Relaxed structures: P63/mmc Al5C3N(0001) on R-3m Ca2AsI(0001)

7 cells of Al5C3N(0001) on 4 of Ca2AsI(0001), with [1-540] along [1-210]; the film is strained by −0.5% and −0.5% in the plane and +0.4% along its normal. The learned potential PET-MAD placed the film on the substrate, for up to three pairs of terminations. DFT then relaxed up to 6 Å on each side of the interface, with the rest of the substrate held and the rest of the film rigid, and the same atoms of each slab alone.

The interface (70 Al, 12 As, 42 C, 24 Ca, 12 I and 14 N atoms), relaxed in r2SCAN+rVV10:
174
Lattice="-8.7439 0 0 4.372 -7.5725 0 0 0 57.6" pbc="T T F"
I 2.058 -6.387 6.828
I -0.128 -2.601 6.828
Ca 2.035 -3.876 8.841
Ca -0.151 -0.089 8.841
Ca 0.115 -7.511 9.033
Ca -2.071 -3.725 9.033
As -4.374 -5.052 10.261
As -6.56 -1.265 10.261
As -0.004 -5.055 10.52
As -2.19 -1.269 10.52
Ca -2.244 -6.346 11.786
Ca -4.43 -2.56 11.786
Ca 2.237 -6.284 11.868
Ca 0.051 -2.498 11.868
I -2.186 -3.786 14.078
I 2.186 -3.786 14.078
I -4.372 0 14.078
I 0 0 14.078
Ca -4.372 -5.048 16.336
Ca 0 -5.048 16.336
Ca -6.558 -1.262 16.336
Ca -2.186 -1.262 16.336
As -2.186 -6.31 17.779
As 2.186 -6.31 17.779
As -4.372 -2.524 17.779
As 0 -2.524 17.779
Ca -2.186 -3.786 19.223
Ca 2.186 -3.786 19.223
Ca -4.372 0 19.223
Ca 0 0 19.223
I -4.372 -5.048 21.481
I 0 -5.048 21.481
I -6.558 -1.262 21.481
I -2.186 -1.262 21.481
Ca 2.142 -6.335 23.692
Ca -0.045 -2.545 23.692
Ca -2.136 -6.277 23.766
Ca -4.321 -2.489 23.761
As -4.363 -7.564 25.038
As -6.547 -3.78 25.023
As -0.001 -7.571 25.279
As -2.19 -3.782 25.272
Ca -4.474 -5.101 26.5
Ca -6.659 -1.327 26.501
Ca 0.136 -4.963 26.676
Ca -2.046 -1.182 26.687
I 2.311 -6.21 28.667
I 0.136 -2.462 28.651
Al -0.87 -6.957 31.942
Al 2.248 -5.875 31.899
Al -3.375 -4.796 31.94
Al -0.246 -3.702 31.923
Al -5.877 -2.632 31.935
Al -8.376 -0.466 31.941
Al -2.743 -1.543 31.951
C 1 -7.316 32.179
C -4.623 -6.235 32.174
C -1.496 -5.149 32.154
C 1.624 -4.074 32.172
C -3.998 -2.988 32.156
C -0.876 -1.906 32.196
C -6.498 -0.825 32.162
Al 1.002 -7.312 34.111
Al -4.627 -6.236 34.108
Al -1.495 -5.149 34.1
Al 1.623 -4.078 34.104
Al -3.999 -2.988 34.102
Al -0.875 -1.908 34.121
Al -6.497 -0.825 34.104
C -0.877 -6.954 35.103
C 2.249 -5.874 35.112
C -3.372 -4.79 35.101
C -0.25 -3.714 35.11
C -5.87 -2.628 35.103
C -2.752 -1.549 35.112
C -8.367 -0.465 35.112
Al -2.748 -6.596 36.102
Al 0.372 -5.512 36.105
Al -5.247 -4.431 36.103
Al -2.127 -3.353 36.105
Al 1.002 -2.269 36.103
Al -4.62 -1.188 36.103
Al -1.499 -0.103 36.106
C -2.748 -6.596 38.02
C 0.375 -5.514 38.02
C -5.246 -4.432 38.02
C -2.123 -3.35 38.02
C 1 -2.269 38.02
C -4.622 -1.187 38.02
C -1.499 -0.105 38.02
Al -0.874 -6.956 38.317
Al 2.248 -5.874 38.317
Al -3.373 -4.793 38.317
Al -0.25 -3.711 38.317
Al -5.871 -2.629 38.317
Al -2.748 -1.547 38.317
Al -8.369 -0.466 38.317
N -0.875 -6.955 40.316
Al -2.749 -6.595 40.315
N 2.248 -5.873 40.316
Al 0.374 -5.513 40.315
N -3.373 -4.792 40.316
Al -5.247 -4.432 40.315
N -0.25 -3.71 40.316
Al -2.125 -3.35 40.315
N -5.872 -2.628 40.316
Al 0.998 -2.268 40.315
N -2.749 -1.546 40.316
Al -4.623 -1.186 40.315
N -8.37 -0.464 40.316
Al -1.5 -0.104 40.315
Al -0.875 -6.957 42.314
Al 2.248 -5.875 42.314
Al -3.373 -4.794 42.314
Al -0.251 -3.712 42.314
Al -5.872 -2.63 42.314
Al -2.749 -1.548 42.314
Al -8.37 -0.466 42.314
C -2.749 -6.597 42.612
C 0.374 -5.515 42.612
C -5.247 -4.433 42.612
C -2.125 -3.352 42.612
C 0.998 -2.27 42.612
C -4.623 -1.188 42.612
C -1.5 -0.106 42.612
Al -2.749 -6.595 44.53
Al 0.374 -5.513 44.53
Al -5.248 -4.432 44.53
Al -2.125 -3.35 44.53
Al 0.998 -2.268 44.53
Al -4.623 -1.186 44.53
Al -1.5 -0.105 44.53
C -0.874 -6.956 45.525
C 2.249 -5.874 45.525
C -3.373 -4.792 45.525
C -0.25 -3.711 45.525
C -5.871 -2.629 45.525
C -2.748 -1.547 45.525
C -8.369 -0.465 45.525
Al 1 -7.317 46.516
Al -4.621 -6.235 46.516
Al -1.498 -5.153 46.516
Al 1.625 -4.071 46.516
Al -3.996 -2.989 46.516
Al -0.874 -1.908 46.516
Al -6.495 -0.826 46.516
C 0.999 -7.32 48.425
C -4.622 -6.238 48.425
C -1.499 -5.157 48.425
C 1.624 -4.075 48.425
C -3.998 -2.993 48.425
C -0.875 -1.911 48.425
C -6.496 -0.829 48.425
Al -0.874 -6.959 48.748
Al 2.249 -5.877 48.748
Al -3.373 -4.796 48.748
Al -0.25 -3.714 48.748
Al -5.871 -2.632 48.748
Al -2.748 -1.55 48.748
Al -8.369 -0.468 48.748
Al 0.998 -7.321 50.645
Al -4.623 -6.239 50.645
Al -1.5 -5.157 50.645
Al 1.623 -4.075 50.645
Al -3.998 -2.994 50.645
Al -0.876 -1.912 50.645
Al -6.497 -0.83 50.645
N -0.875 -6.961 50.784
N 2.248 -5.879 50.784
N -3.373 -4.797 50.784
N -0.251 -3.716 50.784
N -5.872 -2.634 50.784
N -2.749 -1.552 50.784
N -8.37 -0.47 50.784

The strained slab of P63/mmc Al5C3N(0001) alone (70 Al, 42 C and 14 N atoms), relaxed in r2SCAN+rVV10:
126
Lattice="-8.7439 0 0 4.372 -7.5725 0 0 0 32" pbc="T T F"
Al -0.874 -6.955 6.584
Al 2.249 -5.873 6.584
Al -3.372 -4.791 6.584
Al -0.249 -3.709 6.584
Al -5.87 -2.628 6.584
Al -2.747 -1.546 6.584
Al -8.369 -0.463 6.584
C 1 -7.315 6.818
C -4.621 -6.233 6.818
C -1.498 -5.152 6.818
C 1.624 -4.069 6.818
C -3.996 -2.988 6.818
C -0.873 -1.906 6.818
C -6.495 -0.825 6.818
Al 1 -7.315 8.754
Al -4.621 -6.233 8.754
Al -1.498 -5.151 8.754
Al 1.625 -4.07 8.754
Al -3.996 -2.988 8.754
Al -0.873 -1.906 8.754
Al -6.495 -0.824 8.754
C -0.874 -6.954 9.757
C 2.249 -5.873 9.756
C -3.372 -4.791 9.756
C -0.249 -3.709 9.756
C -5.87 -2.627 9.756
C -2.747 -1.545 9.756
C -8.368 -0.464 9.756
Al -2.747 -6.594 10.752
Al 0.375 -5.512 10.752
Al -5.246 -4.43 10.752
Al -2.123 -3.348 10.752
Al 1 -2.266 10.752
Al -4.621 -1.185 10.752
Al -1.498 -0.103 10.752
C -2.747 -6.593 12.668
C 0.376 -5.511 12.668
C -5.245 -4.429 12.668
C -2.122 -3.348 12.668
C 1.001 -2.266 12.668
C -4.62 -1.184 12.668
C -1.498 -0.102 12.668
Al -0.873 -6.954 12.965
Al 2.25 -5.872 12.965
Al -3.371 -4.79 12.965
Al -0.248 -3.708 12.965
Al -5.87 -2.626 12.965
Al -2.747 -1.545 12.965
Al -8.368 -0.463 12.965
N -0.874 -6.952 14.964
Al -2.748 -6.592 14.962
N 2.249 -5.871 14.964
Al 0.375 -5.511 14.962
N -3.372 -4.789 14.964
Al -5.246 -4.429 14.962
N -0.249 -3.707 14.964
Al -2.123 -3.347 14.962
N -5.87 -2.625 14.964
Al 1 -2.265 14.962
N -2.747 -1.543 14.964
Al -4.622 -1.183 14.962
N -8.369 -0.462 14.964
Al -1.499 -0.102 14.962
Al -0.874 -6.954 16.962
Al 2.249 -5.873 16.962
Al -3.372 -4.791 16.962
Al -0.249 -3.709 16.962
Al -5.87 -2.627 16.962
Al -2.748 -1.546 16.962
Al -8.369 -0.464 16.962
C -2.748 -6.594 17.26
C 0.375 -5.512 17.26
C -5.246 -4.431 17.26
C -2.123 -3.349 17.26
C 1 -2.267 17.26
C -4.621 -1.185 17.26
C -1.499 -0.103 17.26
Al -2.748 -6.593 19.178
Al 0.375 -5.511 19.178
Al -5.246 -4.429 19.178
Al -2.123 -3.347 19.178
Al 0.999 -2.265 19.178
Al -4.622 -1.184 19.178
Al -1.499 -0.102 19.178
C -0.873 -6.953 20.173
C 2.25 -5.872 20.173
C -3.371 -4.79 20.173
C -0.248 -3.708 20.173
C -5.87 -2.626 20.173
C -2.747 -1.544 20.173
C -8.368 -0.463 20.173
Al 1.002 -7.314 21.164
Al -4.62 -6.232 21.164
Al -1.497 -5.15 21.164
Al 1.626 -4.069 21.164
Al -3.995 -2.987 21.164
Al -0.872 -1.905 21.164
Al -6.493 -0.823 21.164
C 1 -7.317 23.073
C -4.621 -6.236 23.073
C -1.498 -5.154 23.073
C 1.625 -4.072 23.073
C -3.996 -2.99 23.073
C -0.874 -1.909 23.073
C -6.495 -0.827 23.073
Al -0.873 -6.956 23.396
Al 2.25 -5.875 23.396
Al -3.371 -4.793 23.396
Al -0.248 -3.711 23.396
Al -5.869 -2.629 23.396
Al -2.747 -1.548 23.396
Al -8.368 -0.466 23.396
Al 0.999 -7.318 25.293
Al -4.622 -6.236 25.293
Al -1.499 -5.154 25.293
Al 1.624 -4.073 25.293
Al -3.997 -2.991 25.293
Al -0.874 -1.909 25.293
Al -6.495 -0.827 25.293
N -0.874 -6.958 25.431
N 2.249 -5.877 25.431
N -3.372 -4.795 25.431
N -0.249 -3.713 25.431
N -5.87 -2.631 25.431
N -2.748 -1.549 25.431
N -8.369 -0.468 25.431

The interface (70 Al, 12 As, 42 C, 24 Ca, 12 I and 14 N atoms), relaxed in r2SCAN+rVV10:
174
Lattice="-8.7439 0 0 4.372 -7.5725 0 0 0 57.6" pbc="T T F"
I 2.058 -6.387 6.808
I -0.128 -2.601 6.808
Ca 2.035 -3.876 8.821
Ca -0.151 -0.089 8.821
Ca 0.115 -7.511 9.013
Ca -2.071 -3.725 9.013
As -4.374 -5.052 10.241
As -6.56 -1.265 10.241
As -0.004 -5.055 10.5
As -2.19 -1.269 10.5
Ca -2.244 -6.346 11.766
Ca 2.237 -6.284 11.848
Ca -4.43 -2.56 11.766
Ca 0.051 -2.498 11.848
I -2.186 -3.786 14.058
I 2.186 -3.786 14.058
I -4.372 0 14.058
I 0 0 14.058
Ca -4.372 -5.048 16.316
Ca 0 -5.048 16.316
Ca -6.558 -1.262 16.316
Ca -2.186 -1.262 16.316
As -2.186 -6.31 17.759
As 2.186 -6.31 17.759
As -4.372 -2.524 17.759
As 0 -2.524 17.759
Ca -2.186 -3.786 19.203
Ca 2.186 -3.786 19.203
Ca -4.372 0 19.203
Ca 0 0 19.203
I -4.372 -5.048 21.461
I 0 -5.048 21.461
I -6.558 -1.262 21.461
I -2.186 -1.262 21.461
Ca -2.144 -6.273 23.743
Ca 2.13 -6.331 23.671
Ca -4.33 -2.488 23.747
Ca -0.054 -2.547 23.672
As -4.372 -7.563 25.006
As -6.558 -3.778 25.018
As -0.014 -7.565 25.263
As -2.197 -3.782 25.264
Ca -4.484 -5.11 26.479
Ca -6.676 -1.318 26.48
Ca 0.129 -4.96 26.668
Ca -2.057 -1.173 26.659
I 0.106 -2.42 28.647
I 2.309 -6.235 28.652
N -1.951 -4.346 31.941
N -4.449 -2.183 31.937
N -6.948 -0.02 31.938
N 0.541 -6.51 31.955
N -5.067 -5.425 31.962
N 1.177 -3.27 31.968
N -1.329 -1.099 31.953
Al 2.42 -6.866 32.055
Al -3.2 -5.789 32.097
Al -0.075 -4.706 32.09
Al -5.697 -3.627 32.096
Al -2.574 -2.542 32.089
Al 0.545 -1.466 32.063
Al -5.075 -0.38 32.096
Al 0.55 -6.51 33.978
Al -5.075 -5.431 33.98
Al -1.95 -4.346 33.982
Al 1.172 -3.263 33.981
Al -4.448 -2.184 33.983
Al -1.326 -1.094 33.972
Al -6.952 -0.024 33.979
C 2.42 -6.869 34.298
C -3.198 -5.791 34.294
C -0.078 -4.707 34.296
C -5.696 -3.625 34.298
C -2.574 -2.542 34.291
C 0.545 -1.461 34.296
C -5.075 -0.381 34.292
Al 2.421 -6.87 36.21
Al -3.2 -5.789 36.209
Al -0.077 -4.707 36.21
Al -5.698 -3.625 36.211
Al -2.574 -2.542 36.208
Al 0.545 -1.461 36.209
Al -5.075 -0.379 36.208
C 0.547 -6.51 37.206
C -5.074 -5.428 37.206
C -1.951 -4.346 37.206
C 1.171 -3.264 37.206
C -4.45 -2.183 37.206
C -1.327 -1.101 37.206
C -6.948 -0.019 37.206
Al -4.449 -7.23 38.2
Al -1.327 -6.149 38.2
Al 1.796 -5.067 38.2
Al -3.825 -3.985 38.2
Al -0.702 -2.903 38.2
Al -6.323 -1.822 38.2
Al -3.2 -0.74 38.2
C -4.452 -7.231 40.117
C -1.329 -6.149 40.117
C 1.794 -5.067 40.117
C -3.827 -3.985 40.117
C -0.704 -2.904 40.117
C -6.325 -1.822 40.117
C -3.202 -0.74 40.117
Al 0.545 -6.509 40.415
Al -5.076 -5.428 40.415
Al -1.953 -4.346 40.415
Al 1.17 -3.264 40.415
Al -4.451 -2.182 40.415
Al -1.329 -1.1 40.415
Al -6.95 -0.019 40.415
Al -4.45 -7.231 42.413
N 0.547 -6.51 42.413
Al -1.327 -6.149 42.413
N -5.075 -5.428 42.413
Al 1.796 -5.067 42.413
N -1.952 -4.346 42.413
Al -3.826 -3.985 42.413
N 1.171 -3.265 42.413
Al -0.703 -2.904 42.413
N -4.45 -2.183 42.413
Al -6.324 -1.822 42.413
N -1.327 -1.101 42.413
Al -3.201 -0.74 42.413
N -6.948 -0.019 42.413
Al 0.545 -6.509 44.413
Al -5.076 -5.427 44.413
Al -1.954 -4.345 44.413
Al 1.169 -3.264 44.413
Al -4.452 -2.182 44.413
Al -1.329 -1.1 44.413
Al -6.95 -0.018 44.413
C -4.452 -7.23 44.71
C -1.329 -6.149 44.71
C 1.794 -5.067 44.71
C -3.827 -3.985 44.71
C -0.705 -2.903 44.71
C -6.326 -1.821 44.71
C -3.203 -0.74 44.71
Al -4.447 -7.234 46.624
Al -1.324 -6.152 46.624
Al 1.798 -5.07 46.624
Al -3.823 -3.989 46.624
Al -0.7 -2.907 46.624
Al -6.321 -1.825 46.624
Al -3.198 -0.743 46.624
C 0.548 -6.514 47.61
C -5.073 -5.432 47.61
C -1.95 -4.35 47.61
C 1.172 -3.269 47.61
C -4.449 -2.187 47.61
C -1.326 -1.105 47.61
C -6.947 -0.023 47.61
Al 2.422 -6.872 48.617
Al -3.199 -5.79 48.617
Al -0.076 -4.709 48.617
Al -5.697 -3.627 48.617
Al -2.574 -2.545 48.617
Al 0.549 -1.463 48.617
Al -5.072 -0.382 48.617
C 2.422 -6.876 50.556
C -3.2 -5.795 50.556
C -0.077 -4.713 50.556
C -5.698 -3.631 50.556
C -2.575 -2.549 50.556
C 0.548 -1.468 50.556
C -5.073 -0.386 50.556
Al 0.547 -6.515 50.802
Al -5.074 -5.433 50.802
Al -1.951 -4.352 50.802
Al 1.172 -3.27 50.802
Al -4.449 -2.188 50.802
Al -1.327 -1.106 50.802
Al -6.948 -0.024 50.802

The strained slab of P63/mmc Al5C3N(0001) alone (70 Al, 42 C and 14 N atoms), relaxed in r2SCAN+rVV10:
126
Lattice="-8.7439 0 0 4.372 -7.5725 0 0 0 32" pbc="T T F"
N 0.544 -6.508 6.574
N -5.077 -5.426 6.574
N -1.954 -4.345 6.574
N 1.169 -3.263 6.574
N -4.452 -2.181 6.574
N -1.329 -1.099 6.574
N -6.951 -0.017 6.574
Al 2.418 -6.868 6.71
Al -3.203 -5.787 6.71
Al -0.08 -4.705 6.71
Al -5.701 -3.623 6.71
Al -2.578 -2.542 6.71
Al 0.544 -1.46 6.71
Al -5.077 -0.378 6.71
Al 0.545 -6.508 8.604
Al -5.077 -5.426 8.604
Al -1.954 -4.344 8.604
Al 1.169 -3.263 8.604
Al -4.452 -2.181 8.604
Al -1.329 -1.099 8.604
Al -6.95 -0.017 8.604
C 2.418 -6.868 8.921
C -3.203 -5.787 8.921
C -0.08 -4.705 8.921
C -5.701 -3.623 8.921
C -2.578 -2.541 8.921
C 0.545 -1.459 8.921
C -5.077 -0.378 8.921
Al 2.418 -6.867 10.835
Al -3.203 -5.785 10.835
Al -0.08 -4.704 10.835
Al -5.701 -3.622 10.835
Al -2.578 -2.54 10.835
Al 0.545 -1.458 10.835
Al -5.076 -0.377 10.835
C 0.544 -6.506 11.831
C -5.077 -5.425 11.831
C -1.954 -4.343 11.831
C 1.169 -3.261 11.831
C -4.452 -2.179 11.831
C -1.329 -1.098 11.831
C -6.95 -0.016 11.831
Al -4.452 -7.227 12.825
Al -1.329 -6.145 12.825
Al 1.794 -5.064 12.825
Al -3.827 -3.982 12.825
Al -0.704 -2.9 12.825
Al -6.326 -1.818 12.825
Al -3.203 -0.737 12.825
C -4.454 -7.228 14.743
C -1.331 -6.146 14.743
C 1.792 -5.064 14.743
C -3.829 -3.982 14.743
C -0.707 -2.901 14.743
C -6.328 -1.819 14.743
C -3.205 -0.737 14.743
Al 0.543 -6.506 15.04
Al -5.078 -5.424 15.04
Al -1.956 -4.343 15.04
Al 1.167 -3.261 15.04
Al -4.454 -2.179 15.04
Al -1.331 -1.097 15.04
Al -6.952 -0.015 15.04
Al -4.453 -7.227 17.039
N 0.544 -6.507 17.039
Al -1.33 -6.146 17.039
N -5.077 -5.425 17.039
Al 1.793 -5.064 17.039
N -1.954 -4.343 17.039
Al -3.828 -3.982 17.039
N 1.169 -3.261 17.039
Al -0.705 -2.9 17.039
N -4.452 -2.179 17.039
Al -6.326 -1.819 17.039
N -1.329 -1.098 17.039
Al -3.203 -0.737 17.039
N -6.951 -0.016 17.039
Al 0.542 -6.506 19.038
Al -5.079 -5.424 19.038
Al -1.956 -4.342 19.038
Al 1.167 -3.26 19.038
Al -4.454 -2.179 19.038
Al -1.331 -1.097 19.038
Al -6.952 -0.015 19.038
C -4.454 -7.227 19.336
C -1.331 -6.145 19.336
C 1.791 -5.064 19.336
C -3.83 -3.982 19.336
C -0.707 -2.9 19.336
C -6.328 -1.818 19.336
C -3.205 -0.737 19.336
Al -4.45 -7.231 21.25
Al -1.327 -6.149 21.25
Al 1.796 -5.067 21.25
Al -3.825 -3.985 21.25
Al -0.702 -2.904 21.25
Al -6.323 -1.822 21.25
Al -3.2 -0.74 21.25
C 0.545 -6.511 22.236
C -5.076 -5.429 22.236
C -1.953 -4.347 22.236
C 1.17 -3.265 22.236
C -4.451 -2.184 22.236
C -1.328 -1.102 22.236
C -6.949 -0.02 22.236
Al 2.42 -6.869 23.242
Al -3.201 -5.787 23.242
Al -0.078 -4.705 23.242
Al -5.7 -3.624 23.242
Al -2.577 -2.542 23.242
Al 0.546 -1.46 23.242
Al -5.075 -0.378 23.242
C 2.419 -6.873 25.181
C -3.202 -5.791 25.181
C -0.079 -4.709 25.181
C -5.7 -3.628 25.181
C -2.577 -2.546 25.181
C 0.546 -1.464 25.181
C -5.076 -0.382 25.181
Al 0.545 -6.512 25.428
Al -5.076 -5.43 25.428
Al -1.953 -4.348 25.428
Al 1.169 -3.266 25.428
Al -4.452 -2.185 25.428
Al -1.329 -1.103 25.428
Al -6.95 -0.021 25.428
